Relaxed structures from a DFT study of interstitial H at the 1/2⟨110⟩ edge dislocation in Rh (Fm-3m)

They can include metastable forms and reference structures, such as a clean host or a free molecule. Learned potentials proposed many of the starting structures, and made any amorphous part.

The defect in the dipole's cell (HRh744), relaxed in PBEsol with the first 502 atoms held:
745
Lattice="41.6992 0 0 0.0692 26.1953 2.3156 0 0 9.2623" pbc="T T T"
Rh 36.153 1.019 0.745
Rh 14 1.176 0.719
Rh 38.925 1.153 0.724
Rh 0.006 1.285 0.7
Rh 11.214 1.309 0.691
Rh 2.791 1.379 0.671
Rh 5.601 1.407 0.656
Rh 8.422 1.389 0.664
Rh 22.491 7.32 0.716
Rh 25.157 7.276 0.715
Rh 27.825 7.275 0.715
Rh 30.493 7.317 0.715
Rh 19.832 7.403 0.717
Rh 33.156 7.396 0.716
Rh 17.188 7.516 0.725
Rh 35.806 7.503 0.72
Rh 38.43 7.634 0.739
Rh 30.628 0.792 0.788
Rh 33.389 0.894 0.767
Rh 14.578 7.658 0.751
Rh 12.017 7.824 0.811
Rh 41.007 7.792 0.788
Rh 1.848 7.905 0.868
Rh 4.384 7.889 0.949
Rh 9.481 7.899 0.9
Rh 6.939 7.875 0.963
Rh 7.033 3.547 1.344
Rh 12.718 3.399 1.441
Rh 1.308 3.503 1.411
Rh 9.903 3.521 1.391
Rh 4.162 3.551 1.354
Rh 29.216 2.93 1.529
Rh 31.953 3.004 1.519
Rh 34.696 3.109 1.502
Rh 37.447 3.234 1.481
Rh 15.493 3.253 1.474
Rh 40.213 3.371 1.452
Rh 26.498 9.463 1.474
Rh 29.138 9.481 1.477
Rh 31.776 9.541 1.483
Rh 18.597 9.649 1.496
Rh 34.407 9.638 1.492
Rh 15.987 9.783 1.515
Rh 37.022 9.764 1.509
Rh 13.395 9.936 1.548
Rh 39.62 9.91 1.537
Rh 34.248 16.243 1.51
Rh 36.844 16.389 1.54
Rh 0.509 10.043 1.577
Rh 3.093 10.103 1.615
Rh 5.663 10.103 1.632
Rh 8.229 10.099 1.623
Rh 10.809 10.058 1.59
Rh 39.457 16.518 1.558
Rh 0.388 16.619 1.567
Rh 10.941 16.633 1.568
Rh 3.026 16.684 1.574
Rh 5.665 16.708 1.577
Rh 8.304 16.691 1.575
Rh 5.607 5.671 1.94
Rh 2.731 5.662 2.002
Rh 8.459 5.662 1.965
Rh 11.401 5.601 2.108
Rh 16.992 5.339 2.244
Rh 35.967 5.327 2.25
Rh 14.24 5.472 2.208
Rh 38.702 5.452 2.223
Rh 41.498 5.583 2.156
Rh 30.432 11.698 2.241
Rh 7.062 25.436 2.25
Rh 22.426 5.138 2.272
Rh 25.132 5.09 2.277
Rh 27.836 5.09 2.277
Rh 30.541 5.136 2.273
Rh 19.714 5.225 2.262
Rh 33.25 5.219 2.264
Rh 33.052 11.78 2.257
Rh 35.662 11.901 2.276
Rh 38.263 12.043 2.299
Rh 14.754 12.065 2.305
Rh 12.157 12.201 2.336
Rh 40.862 12.181 2.328
Rh 32.866 18.359 2.256
Rh 35.438 18.519 2.309
Rh 38.056 18.652 2.33
Rh 1.667 18.846 2.336
Rh 40.704 18.763 2.335
Rh 4.334 18.893 2.336
Rh 7.002 18.897 2.336
Rh 9.669 18.858 2.336
Rh 34.92 25 2.33
Rh 37.693 25.135 2.309
Rh 12.598 25.284 2.283
Rh 40.458 25.262 2.287
Rh 1.52 25.368 2.266
Rh 4.286 25.429 2.251
Rh 9.834 25.385 2.261
Rh 1.765 12.274 2.36
Rh 4.365 12.309 2.383
Rh 6.959 12.308 2.386
Rh 9.555 12.281 2.368
Rh 32.139 24.871 2.355
Rh 37.538 1.086 3.05
Rh 12.607 1.247 3.021
Rh 40.314 1.221 3.028
Rh 1.398 1.339 3
Rh 4.191 1.401 2.976
Rh 7.014 1.404 2.972
Rh 9.82 1.358 2.991
Rh 23.824 7.293 3.031
Rh 26.491 7.27 3.03
Rh 29.16 7.291 3.031
Rh 21.16 7.357 3.032
Rh 31.826 7.352 3.031
Rh 34.484 7.447 3.033
Rh 18.507 7.456 3.035
Rh 15.878 7.583 3.05
Rh 37.122 7.566 3.042
Rh 31.704 13.924 3.019
Rh 34.305 14.039 3.05
Rh 32.009 0.839 3.093
Rh 34.77 0.955 3.071
Rh 13.291 7.742 3.093
Rh 39.725 7.71 3.074
Rh 0.58 7.864 3.14
Rh 36.904 14.182 3.078
Rh 39.507 14.319 3.099
Rh 0.423 14.427 3.116
Rh 10.9 14.44 3.12
Rh 3.044 14.491 3.131
Rh 5.663 14.512 3.139
Rh 8.281 14.496 3.134
Rh 36.52 20.767 3.131
Rh 39.245 20.887 3.111
Rh 0.26 20.987 3.099
Rh 11.084 21.003 3.098
Rh 2.967 21.057 3.092
Rh 5.671 21.086 3.089
Rh 8.376 21.067 3.091
Rh 3.115 7.908 3.229
Rh 10.748 7.88 3.169
Rh 33.753 20.635 3.176
Rh 5.66 7.875 3.282
Rh 8.213 7.888 3.255
Rh 2.727 3.541 3.696
Rh 5.598 3.55 3.658
Rh 8.47 3.543 3.677
Rh 11.318 3.47 3.736
Rh 27.847 2.91 3.847
Rh 30.584 2.962 3.841
Rh 33.324 3.054 3.827
Rh 16.875 3.184 3.803
Rh 36.07 3.17 3.808
Rh 14.108 3.325 3.774
Rh 38.828 3.302 3.783
Rh 41.604 3.441 3.75
Rh 25.179 9.468 3.791
Rh 27.818 9.467 3.79
Rh 30.457 9.506 3.795
Rh 33.093 9.586 3.803
Rh 17.29 9.713 3.82
Rh 35.717 9.698 3.815
Rh 38.323 9.835 3.837
Rh 14.689 9.859 3.846
Rh 32.954 16.171 3.806
Rh 35.545 16.317 3.842
Rh 1.567 23.199 3.843
Rh 9.782 23.215 3.841
Rh 4.304 23.256 3.836
Rh 7.043 23.263 3.835
Rh 12.102 10.006 3.884
Rh 40.914 9.983 3.872
Rh 1.802 10.084 3.913
Rh 4.38 10.106 3.942
Rh 6.945 10.101 3.946
Rh 9.517 10.087 3.924
Rh 38.149 16.457 3.866
Rh 40.77 16.573 3.879
Rh 1.706 16.656 3.886
Rh 4.346 16.701 3.892
Rh 6.985 16.704 3.892
Rh 9.623 16.667 3.887
Rh 35.018 22.852 3.903
Rh 37.778 22.985 3.877
Rh 40.526 23.104 3.858
Rh 9.921 5.642 4.338
Rh 4.181 5.672 4.271
Rh 7.027 5.668 4.258
Rh 1.252 5.631 4.398
Rh 15.623 5.404 4.545
Rh 12.839 5.542 4.488
Rh 40.089 5.519 4.515
Rh 23.779 5.109 4.591
Rh 26.484 5.084 4.593
Rh 29.188 5.107 4.591
Rh 21.071 5.178 4.583
Rh 31.895 5.173 4.585
Rh 18.355 5.279 4.57
Rh 34.607 5.27 4.573
Rh 37.33 5.388 4.554
Rh 29.122 11.675 4.55
Rh 31.743 11.733 4.564
Rh 34.359 11.836 4.581
Rh 36.964 11.971 4.602
Rh 13.456 12.138 4.636
Rh 39.562 12.115 4.629
Rh 34.145 18.441 4.602
Rh 36.742 18.589 4.638
Rh 39.378 18.711 4.65
Rh 36.308 25.068 4.635
Rh 39.076 25.2 4.614
Rh 0.14 25.319 4.592
Rh 11.216 25.34 4.587
Rh 2.901 25.405 4.573
Rh 5.673 25.44 4.565
Rh 8.449 25.417 4.569
Rh 0.464 12.235 4.659
Rh 10.856 12.248 4.668
Rh 3.066 12.298 4.689
Rh 5.662 12.311 4.703
Rh 8.256 12.3 4.695
Rh 0.334 18.808 4.651
Rh 11.001 18.823 4.651
Rh 3 18.874 4.652
Rh 5.669 18.9 4.652
Rh 8.336 18.883 4.652
Rh 33.53 24.933 4.658
Rh 0.006 1.285 5.331
Rh 11.214 1.309 5.322
Rh 2.791 1.379 5.302
Rh 5.601 1.407 5.287
Rh 8.422 1.389 5.295
Rh 22.491 7.32 5.347
Rh 25.157 7.276 5.346
Rh 27.825 7.275 5.346
Rh 30.493 7.317 5.347
Rh 19.832 7.403 5.348
Rh 33.156 7.396 5.347
Rh 30.628 0.792 5.419
Rh 33.389 0.894 5.398
Rh 36.153 1.019 5.376
Rh 14 1.176 5.35
Rh 38.925 1.153 5.355
Rh 17.188 7.516 5.356
Rh 35.806 7.503 5.351
Rh 38.43 7.634 5.37
Rh 14.578 7.658 5.382
Rh 12.017 7.824 5.443
Rh 41.007 7.792 5.419
Rh 33.005 13.975 5.351
Rh 35.604 14.11 5.38
Rh 38.204 14.253 5.405
Rh 12.208 14.394 5.427
Rh 40.813 14.378 5.423
Rh 1.733 14.465 5.44
Rh 9.59 14.474 5.443
Rh 37.885 20.829 5.435
Rh 40.603 20.94 5.42
Rh 1.614 21.026 5.41
Rh 9.729 21.04 5.409
Rh 4.32 21.077 5.406
Rh 7.023 21.083 5.405
Rh 1.848 7.905 5.5
Rh 9.481 7.899 5.531
Rh 4.354 14.506 5.452
Rh 6.972 14.509 5.454
Rh 35.145 20.702 5.464
Rh 4.384 7.889 5.58
Rh 6.939 7.875 5.594
Rh 1.308 3.503 6.042
Rh 7.033 3.547 5.975
Rh 9.903 3.521 6.022
Rh 4.162 3.551 5.985
Rh 34.696 3.109 6.133
Rh 37.447 3.234 6.112
Rh 15.493 3.252 6.105
Rh 12.718 3.399 6.072
Rh 40.213 3.371 6.083
Rh 26.498 9.463 6.105
Rh 29.138 9.481 6.108
Rh 31.776 9.541 6.114
Rh 18.597 9.649 6.127
Rh 34.407 9.638 6.123
Rh 15.987 9.783 6.147
Rh 37.022 9.764 6.14
Rh 34.248 16.243 6.141
Rh 5.673 23.266 6.15
Rh 29.216 2.93 6.161
Rh 31.953 3.004 6.15
Rh 13.395 9.936 6.179
Rh 39.62 9.91 6.169
Rh 0.509 10.043 6.208
Rh 3.093 10.103 6.246
Rh 10.809 10.058 6.221
Rh 36.844 16.389 6.171
Rh 39.457 16.518 6.189
Rh 0.388 16.619 6.198
Rh 10.941 16.633 6.199
Rh 3.026 16.684 6.205
Rh 5.665 16.708 6.208
Rh 8.304 16.691 6.206
Rh 33.633 22.782 6.235
Rh 36.4 22.92 6.205
Rh 39.153 23.047 6.183
Rh 0.198 23.155 6.166
Rh 2.935 23.233 6.154
Rh 8.413 23.245 6.153
Rh 11.152 23.174 6.163
Rh 5.663 10.103 6.263
Rh 8.229 10.099 6.254
Rh 2.731 5.662 6.633
Rh 5.607 5.671 6.571
Rh 8.459 5.662 6.597
Rh 11.401 5.601 6.739
Rh 14.24 5.472 6.839
Rh 41.498 5.583 6.787
Rh 22.426 5.138 6.903
Rh 25.132 5.09 6.908
Rh 27.836 5.09 6.908
Rh 30.541 5.136 6.904
Rh 19.714 5.225 6.893
Rh 33.25 5.219 6.895
Rh 16.992 5.339 6.875
Rh 35.967 5.327 6.881
Rh 38.702 5.452 6.854
Rh 30.432 11.698 6.872
Rh 33.052 11.78 6.888
Rh 35.662 11.901 6.907
Rh 38.263 12.043 6.93
Rh 14.754 12.065 6.936
Rh 32.866 18.359 6.887
Rh 35.438 18.519 6.94
Rh 37.693 25.135 6.94
Rh 12.598 25.284 6.914
Rh 40.458 25.262 6.919
Rh 1.52 25.368 6.897
Rh 4.286 25.429 6.883
Rh 7.062 25.436 6.881
Rh 9.834 25.385 6.892
Rh 12.157 12.201 6.967
Rh 40.862 12.181 6.959
Rh 1.765 12.274 6.991
Rh 4.365 12.309 7.014
Rh 6.959 12.308 7.017
Rh 9.555 12.281 6.999
Rh 38.056 18.652 6.961
Rh 1.667 18.846 6.967
Rh 40.704 18.763 6.967
Rh 4.334 18.893 6.967
Rh 7.002 18.897 6.967
Rh 9.669 18.858 6.967
Rh 32.139 24.871 6.986
Rh 34.92 25 6.961
Rh 1.398 1.339 7.631
Rh 4.191 1.401 7.607
Rh 7.014 1.404 7.603
Rh 9.82 1.358 7.622
Rh 31.704 13.924 7.65
Rh 32.009 0.839 7.724
Rh 34.77 0.955 7.702
Rh 37.538 1.086 7.681
Rh 12.607 1.247 7.652
Rh 40.314 1.221 7.659
Rh 23.824 7.293 7.662
Rh 26.491 7.27 7.661
Rh 29.16 7.291 7.662
Rh 21.16 7.357 7.663
Rh 31.826 7.352 7.662
Rh 34.484 7.447 7.663
Rh 18.507 7.456 7.666
Rh 15.878 7.583 7.681
Rh 37.122 7.566 7.673
Rh 13.291 7.742 7.723
Rh 39.725 7.71 7.705
Rh 34.305 14.039 7.682
Rh 36.904 14.182 7.709
Rh 39.507 14.319 7.73
Rh 0.423 14.427 7.747
Rh 39.245 20.887 7.742
Rh 0.26 20.987 7.73
Rh 11.084 21.003 7.729
Rh 2.967 21.057 7.723
Rh 5.671 21.086 7.721
Rh 8.376 21.067 7.722
Rh 0.58 7.864 7.771
Rh 10.748 7.88 7.8
Rh 10.9 14.44 7.751
Rh 3.044 14.491 7.762
Rh 5.663 14.512 7.77
Rh 8.281 14.496 7.765
Rh 33.753 20.635 7.808
Rh 36.52 20.767 7.763
Rh 3.115 7.909 7.86
Rh 5.66 7.875 7.913
Rh 8.213 7.888 7.885
Rh 2.727 3.541 8.327
Rh 5.598 3.55 8.288
Rh 8.47 3.543 8.308
Rh 16.874 3.183 8.434
Rh 36.07 3.17 8.439
Rh 14.108 3.325 8.405
Rh 38.828 3.302 8.414
Rh 41.604 3.441 8.381
Rh 11.318 3.469 8.366
Rh 25.179 9.468 8.421
Rh 27.818 9.467 8.421
Rh 30.457 9.506 8.426
Rh 33.093 9.586 8.434
Rh 35.717 9.698 8.446
Rh 32.954 16.171 8.437
Rh 27.847 2.91 8.478
Rh 30.584 2.962 8.472
Rh 33.324 3.054 8.457
Rh 17.29 9.713 8.451
Rh 38.323 9.835 8.468
Rh 14.689 9.859 8.477
Rh 12.102 10.006 8.515
Rh 40.914 9.983 8.503
Rh 1.802 10.084 8.544
Rh 35.545 16.317 8.473
Rh 38.149 16.457 8.497
Rh 40.77 16.573 8.51
Rh 1.706 16.656 8.517
Rh 4.346 16.701 8.523
Rh 6.985 16.704 8.523
Rh 9.623 16.667 8.518
Rh 35.018 22.852 8.534
Rh 37.778 22.985 8.508
Rh 40.526 23.104 8.489
Rh 1.567 23.199 8.474
Rh 9.782 23.215 8.472
Rh 4.304 23.256 8.467
Rh 7.043 23.263 8.466
Rh 4.38 10.106 8.573
Rh 6.945 10.101 8.577
Rh 9.517 10.087 8.555
Rh 4.181 5.672 8.902
Rh 7.027 5.668 8.889
Rh 1.251 5.631 9.029
Rh 9.921 5.642 8.969
Rh 12.839 5.542 9.119
Rh 40.089 5.519 9.145
Rh 23.779 5.109 9.221
Rh 26.484 5.084 9.224
Rh 29.188 5.107 9.222
Rh 21.071 5.178 9.214
Rh 31.895 5.173 9.216
Rh 18.355 5.279 9.201
Rh 34.607 5.27 9.204
Rh 15.623 5.404 9.176
Rh 37.33 5.388 9.185
Rh 29.122 11.675 9.181
Rh 31.743 11.733 9.195
Rh 34.359 11.836 9.212
Rh 36.964 11.971 9.233
Rh 34.145 18.441 9.233
Rh 39.076 25.2 9.245
Rh 0.14 25.319 9.223
Rh 11.216 25.34 9.218
Rh 2.901 25.405 9.204
Rh 5.673 25.44 9.196
Rh 8.449 25.417 9.2
Rh 13.456 12.138 9.266
Rh 39.562 12.115 9.259
Rh 0.464 12.235 9.29
Rh 10.856 12.248 9.299
Rh 3.066 12.298 9.32
Rh 5.662 12.311 9.334
Rh 8.256 12.3 9.326
Rh 36.742 18.589 9.269
Rh 39.378 18.711 9.28
Rh 0.334 18.808 9.282
Rh 11.001 18.823 9.282
Rh 3 18.874 9.282
Rh 5.669 18.9 9.283
Rh 8.336 18.883 9.282
Rh 33.53 24.933 9.288
Rh 36.308 25.068 9.266
Rh 33.005 13.975 9.982
Rh 35.604 14.11 10.011
Rh 38.204 14.253 10.035
Rh 1.614 21.026 10.041
Rh 9.729 21.04 10.04
Rh 4.32 21.078 10.036
Rh 7.023 21.083 10.036
Rh 12.208 14.394 10.057
Rh 40.813 14.378 10.054
Rh 1.733 14.465 10.071
Rh 4.354 14.506 10.083
Rh 6.972 14.509 10.085
Rh 9.59 14.474 10.074
Rh 35.145 20.702 10.095
Rh 37.885 20.829 10.066
Rh 40.603 20.94 10.051
Rh 36.4 22.92 10.836
Rh 39.153 23.047 10.813
Rh 0.198 23.155 10.796
Rh 2.935 23.233 10.785
Rh 8.413 23.245 10.784
Rh 11.152 23.174 10.794
Rh 5.673 23.266 10.781
Rh 33.633 22.782 10.866
Rh 16.777 1.038 0.742
Rh 25.082 0.734 0.798
Rh 27.863 0.74 0.801
Rh 22.314 0.792 0.784
Rh 19.551 0.901 0.761
Rh 23.944 16.067 1.434
Rh 26.512 16.065 1.422
Rh 29.08 16.064 1.434
Rh 23.739 2.93 1.527
Rh 26.477 2.903 1.531
Rh 20.999 3.008 1.516
Rh 18.253 3.12 1.498
Rh 21.223 9.546 1.485
Rh 23.86 9.483 1.478
Rh 21.361 16.117 1.473
Rh 31.662 16.115 1.47
Rh 18.776 16.256 1.51
Rh 16.182 16.406 1.54
Rh 13.569 16.535 1.557
Rh 25.244 18.291 2.102
Rh 27.795 18.28 2.102
Rh 22.576 11.702 2.243
Rh 25.194 11.663 2.231
Rh 27.813 11.661 2.23
Rh 22.704 18.261 2.178
Rh 30.33 18.26 2.174
Rh 19.958 11.788 2.26
Rh 17.351 11.916 2.279
Rh 20.164 18.364 2.262
Rh 17.593 18.535 2.309
Rh 14.975 18.669 2.329
Rh 12.33 18.779 2.334
Rh 20.931 24.872 2.348
Rh 18.137 25.019 2.327
Rh 15.364 25.157 2.305
Rh 23.719 24.779 2.378
Rh 26.551 24.771 2.398
Rh 29.356 24.787 2.383
Rh 15.39 1.107 3.046
Rh 21.312 13.93 3.021
Rh 23.913 13.871 2.991
Rh 26.508 13.857 2.98
Rh 29.103 13.867 2.991
Rh 26.472 0.729 3.116
Rh 20.932 0.843 3.089
Rh 23.698 0.756 3.109
Rh 29.248 0.76 3.112
Rh 18.166 0.967 3.067
Rh 18.713 14.051 3.052
Rh 16.117 14.201 3.08
Rh 13.514 14.338 3.101
Rh 16.512 20.786 3.128
Rh 13.793 20.906 3.109
Rh 19.273 20.648 3.175
Rh 22.177 20.531 3.319
Rh 30.878 20.53 3.304
Rh 25.142 20.502 3.435
Rh 27.969 20.497 3.417
Rh 25.229 16.065 3.741
Rh 27.794 16.062 3.74
Rh 25.108 2.91 3.845
Rh 22.37 2.963 3.838
Rh 19.627 3.061 3.823
Rh 22.541 9.509 3.797
Rh 19.908 9.593 3.805
Rh 22.655 16.083 3.767
Rh 30.37 16.079 3.766
Rh 20.07 16.18 3.808
Rh 17.481 16.333 3.843
Rh 14.878 16.475 3.866
Rh 12.257 16.589 3.879
Rh 20.817 22.718 3.928
Rh 32.241 22.714 3.938
Rh 18.028 22.87 3.9
Rh 15.268 23.006 3.875
Rh 12.522 23.125 3.855
Rh 23.661 22.618 3.987
Rh 26.556 22.626 4.027
Rh 29.415 22.627 3.993
Rh 23.97 18.274 4.444
Rh 26.519 18.29 4.406
Rh 29.064 18.262 4.448
Rh 26.504 11.657 4.544
Rh 21.435 18.299 4.534
Rh 31.597 18.293 4.533
Rh 21.266 11.739 4.567
Rh 23.885 11.677 4.551
Rh 18.653 11.848 4.584
Rh 16.052 11.989 4.607
Rh 18.887 18.455 4.603
Rh 16.29 18.606 4.637
Rh 13.655 18.728 4.648
Rh 16.751 25.087 4.631
Rh 13.979 25.223 4.609
Rh 22.325 24.821 4.679
Rh 25.125 24.763 4.704
Rh 27.957 24.771 4.709
Rh 30.75 24.822 4.686
Rh 19.536 24.943 4.651
Rh 22.613 13.894 5.319
Rh 25.212 13.859 5.299
Rh 27.804 13.859 5.299
Rh 30.403 13.888 5.319
Rh 25.083 0.734 5.429
Rh 27.861 0.737 5.43
Rh 22.314 0.792 5.415
Rh 19.549 0.902 5.394
Rh 16.778 1.036 5.372
Rh 20.012 13.983 5.353
Rh 17.416 14.126 5.382
Rh 14.817 14.273 5.407
Rh 15.153 20.848 5.433
Rh 12.437 20.958 5.418
Rh 20.685 20.584 5.529
Rh 32.338 20.574 5.541
Rh 17.886 20.72 5.459
Rh 23.679 20.507 5.708
Rh 26.546 20.5 5.744
Rh 29.406 20.504 5.693
Rh 20.999 3.007 6.147
Rh 18.252 3.12 6.129
Rh 21.224 9.546 6.116
Rh 23.86 9.483 6.109
Rh 21.362 16.121 6.102
Rh 23.946 16.066 6.065
Rh 26.512 16.065 6.053
Rh 29.08 16.064 6.066
Rh 31.662 16.115 6.101
Rh 18.777 16.256 6.142
Rh 23.739 2.93 6.159
Rh 26.477 2.903 6.162
Rh 16.182 16.407 6.171
Rh 13.57 16.535 6.189
Rh 19.416 22.798 6.228
Rh 16.647 22.94 6.201
Rh 13.894 23.068 6.18
Rh 25.106 22.62 6.33
Rh 27.982 22.621 6.332
Rh 22.226 22.658 6.269
Rh 30.835 22.657 6.278
Rh 25.241 18.289 6.728
Rh 27.794 18.282 6.732
Rh 22.706 18.259 6.8
Rh 30.33 18.261 6.805
Rh 22.576 11.701 6.874
Rh 25.195 11.662 6.861
Rh 27.813 11.66 6.861
Rh 19.958 11.788 6.89
Rh 17.351 11.916 6.91
Rh 20.167 18.372 6.886
Rh 17.594 18.535 6.939
Rh 15.364 25.156 6.936
Rh 14.975 18.67 6.959
Rh 12.33 18.779 6.965
Rh 23.72 24.78 7.011
Rh 26.541 24.762 7.024
Rh 29.356 24.786 7.014
Rh 20.928 24.878 6.979
Rh 18.141 25.017 6.956
Rh 23.913 13.869 7.622
Rh 26.508 13.857 7.612
Rh 29.103 13.868 7.622
Rh 26.472 0.73 7.747
Rh 20.933 0.842 7.72
Rh 23.697 0.755 7.739
Rh 29.247 0.759 7.742
Rh 18.164 0.968 7.698
Rh 15.389 1.107 7.677
Rh 21.312 13.929 7.651
Rh 18.712 14.049 7.683
Rh 16.117 14.2 7.711
Rh 13.514 14.338 7.733
Rh 13.792 20.906 7.74
Rh 19.26 20.651 7.79
Rh 16.511 20.786 7.758
Rh 22.143 20.544 7.885
Rh 30.877 20.531 7.936
Rh 25.137 20.501 8.044
Rh 27.97 20.498 8.048
Rh 22.541 9.509 8.428
Rh 19.908 9.593 8.436
Rh 22.656 16.078 8.396
Rh 25.23 16.063 8.371
Rh 27.795 16.062 8.371
Rh 30.37 16.079 8.397
Rh 20.066 16.173 8.436
Rh 25.108 2.91 8.477
Rh 22.37 2.963 8.469
Rh 19.627 3.06 8.454
Rh 17.48 16.334 8.473
Rh 14.878 16.475 8.497
Rh 12.256 16.589 8.51
Rh 18.029 22.871 8.53
Rh 15.268 23.006 8.505
Rh 12.521 23.125 8.486
Rh 23.665 22.622 8.623
Rh 29.415 22.628 8.624
Rh 20.811 22.729 8.563
Rh 32.241 22.714 8.569
Rh 26.548 22.622 8.652
Rh 26.519 18.294 9.036
Rh 23.976 18.263 9.072
Rh 29.065 18.262 9.079
Rh 21.266 11.739 9.197
Rh 23.885 11.676 9.182
Rh 26.504 11.657 9.175
Rh 18.653 11.848 9.216
Rh 16.052 11.989 9.238
Rh 21.43 18.271 9.163
Rh 31.597 18.294 9.164
Rh 18.885 18.459 9.234
Rh 13.979 25.223 9.241
Rh 16.288 18.605 9.268
Rh 13.654 18.728 9.279
Rh 22.323 24.816 9.312
Rh 25.127 24.764 9.336
Rh 27.954 24.769 9.337
Rh 30.75 24.822 9.317
Rh 19.531 24.946 9.285
Rh 16.75 25.088 9.262
H 22.231 20 9.634
Rh 25.212 13.86 9.93
Rh 27.805 13.858 9.93
Rh 22.613 13.892 9.951
Rh 30.403 13.888 9.951
Rh 20.011 13.982 9.984
Rh 17.415 14.127 10.013
Rh 14.817 14.272 10.038
Rh 12.435 20.958 10.049
Rh 17.866 20.719 10.089
Rh 15.147 20.848 10.063
Rh 20.595 20.585 10.16
Rh 32.34 20.574 10.171
Rh 29.41 20.505 10.325
Rh 23.786 20.506 10.38
Rh 26.559 20.501 10.376
Rh 16.644 22.941 10.833
Rh 13.893 23.068 10.811
Rh 22.23 22.644 10.902
Rh 30.837 22.657 10.909
Rh 19.41 22.803 10.865
Rh 25.134 22.64 10.969
Rh 27.985 22.624 10.962
